Relaxed structures: Pbcn FeAl3Si2(001) on Fm-3m HoAs(100)

4 cells of FeAl3Si2(001) on 9 of HoAs(100), with [010] along [011]; the film is strained by +1.7% and +1.7% in the plane and −0.5% along its normal. The learned potential PET-MAD placed the film on the substrate, for up to three pairs of terminations. DFT then relaxed up to 6 Å on each side of the interface, with the rest of the substrate held and the rest of the film rigid, and the same atoms of each slab alone.

The strained slab of Pbcn FeAl3Si2(001) alone (72 Al, 24 Fe and 48 Si atoms), relaxed in r2SCAN+rVV10:
144
Lattice="12.226 0 0 0 12.226 0 0 0 25.92" pbc="T T F"
Al 5.843 4.438 6.574
Al 11.956 4.438 6.574
Al 2.787 5.616 6.573
Al 8.9 5.616 6.573
Al 5.843 10.551 6.574
Al 11.956 10.551 6.574
Al 2.787 11.729 6.573
Al 8.9 11.729 6.573
Si 4.646 1.353 6.855
Si 10.759 1.353 6.855
Si 1.588 2.588 6.854
Si 7.701 2.588 6.854
Si 4.646 7.466 6.855
Si 10.759 7.466 6.855
Si 1.588 8.701 6.854
Si 7.701 8.701 6.854
Fe 0.63 0.473 7.632
Fe 6.743 0.473 7.632
Fe 3.687 3.468 7.631
Fe 9.8 3.468 7.631
Fe 0.63 6.586 7.632
Fe 6.743 6.586 7.632
Fe 3.687 9.581 7.631
Fe 9.8 9.581 7.631
Si 1.603 4.526 8.509
Si 7.716 4.526 8.509
Si 4.659 5.528 8.51
Si 10.772 5.528 8.51
Si 1.603 10.639 8.509
Si 7.716 10.639 8.509
Si 4.659 11.641 8.51
Si 10.772 11.641 8.51
Al 2.775 1.275 8.664
Al 8.888 1.275 8.664
Al 5.831 2.666 8.667
Al 11.944 2.666 8.667
Al 2.775 7.388 8.664
Al 8.888 7.388 8.664
Al 5.831 8.779 8.667
Al 11.944 8.779 8.667
Al 0.527 0.45 9.927
Al 6.641 0.45 9.927
Al 3.584 3.49 9.927
Al 9.697 3.49 9.927
Al 0.527 6.563 9.927
Al 6.641 6.563 9.927
Al 3.584 9.603 9.927
Al 9.697 9.603 9.927
Al 1.357 4.359 11.171
Al 7.47 4.359 11.171
Al 4.42 5.686 11.178
Al 10.533 5.686 11.178
Al 1.357 10.472 11.171
Al 7.47 10.472 11.171
Al 4.42 11.799 11.178
Al 10.533 11.799 11.178
Si 2.551 1.438 11.366
Si 8.664 1.438 11.366
Si 5.599 2.49 11.374
Si 11.712 2.49 11.374
Si 2.551 7.551 11.366
Si 8.664 7.551 11.366
Si 5.599 8.603 11.374
Si 11.712 8.603 11.374
Fe 0.465 0.443 12.251
Fe 6.578 0.443 12.251
Fe 3.523 3.499 12.254
Fe 9.636 3.499 12.254
Fe 0.465 6.556 12.251
Fe 6.578 6.556 12.251
Fe 3.523 9.613 12.254
Fe 9.636 9.613 12.254
Si 5.61 4.495 13.14
Si 11.723 4.495 13.14
Si 2.541 5.543 13.136
Si 8.653 5.543 13.136
Si 5.61 10.608 13.14
Si 11.723 10.608 13.14
Si 2.541 11.656 13.136
Si 8.653 11.656 13.136
Al 4.396 1.284 13.316
Al 10.508 1.284 13.316
Al 1.361 2.652 13.317
Al 7.474 2.652 13.317
Al 4.396 7.397 13.316
Al 10.508 7.397 13.316
Al 1.361 8.765 13.317
Al 7.474 8.765 13.317
Al 0.525 0.429 14.577
Al 6.638 0.429 14.577
Al 3.592 3.523 14.581
Al 9.705 3.523 14.581
Al 0.525 6.542 14.577
Al 6.638 6.542 14.577
Al 3.592 9.636 14.581
Al 9.705 9.636 14.581
Al 5.864 4.304 15.84
Al 11.977 4.304 15.84
Al 2.806 5.762 15.833
Al 8.919 5.762 15.833
Al 5.864 10.417 15.84
Al 11.977 10.417 15.84
Al 2.806 11.875 15.833
Al 8.919 11.875 15.833
Si 4.699 1.497 16.036
Si 10.812 1.497 16.036
Si 1.643 2.449 16.035
Si 7.756 2.449 16.035
Si 4.699 7.61 16.036
Si 10.812 7.61 16.036
Si 1.643 8.562 16.035
Si 7.756 8.562 16.035
Fe 0.667 0.428 16.897
Fe 6.78 0.428 16.897
Fe 3.726 3.52 16.898
Fe 9.839 3.52 16.898
Fe 0.667 6.541 16.897
Fe 6.78 6.541 16.897
Fe 3.726 9.633 16.898
Fe 9.839 9.633 16.898
Si 1.634 4.411 17.685
Si 7.747 4.411 17.685
Si 4.682 5.646 17.692
Si 10.795 5.646 17.692
Si 1.634 10.524 17.685
Si 7.747 10.524 17.685
Si 4.682 11.759 17.692
Si 10.795 11.759 17.692
Al 2.836 1.373 18.043
Al 8.949 1.373 18.043
Al 5.894 2.572 18.041
Al 12.007 2.572 18.041
Al 2.836 7.486 18.043
Al 8.949 7.486 18.043
Al 5.894 8.685 18.041
Al 12.007 8.685 18.041
Al 0.6 0.011 19.317
Al 6.713 0.011 19.317
Al 3.661 3.922 19.322
Al 9.774 3.922 19.322
Al 0.6 6.124 19.317
Al 6.713 6.124 19.317
Al 3.661 10.035 19.322
Al 9.774 10.035 19.322
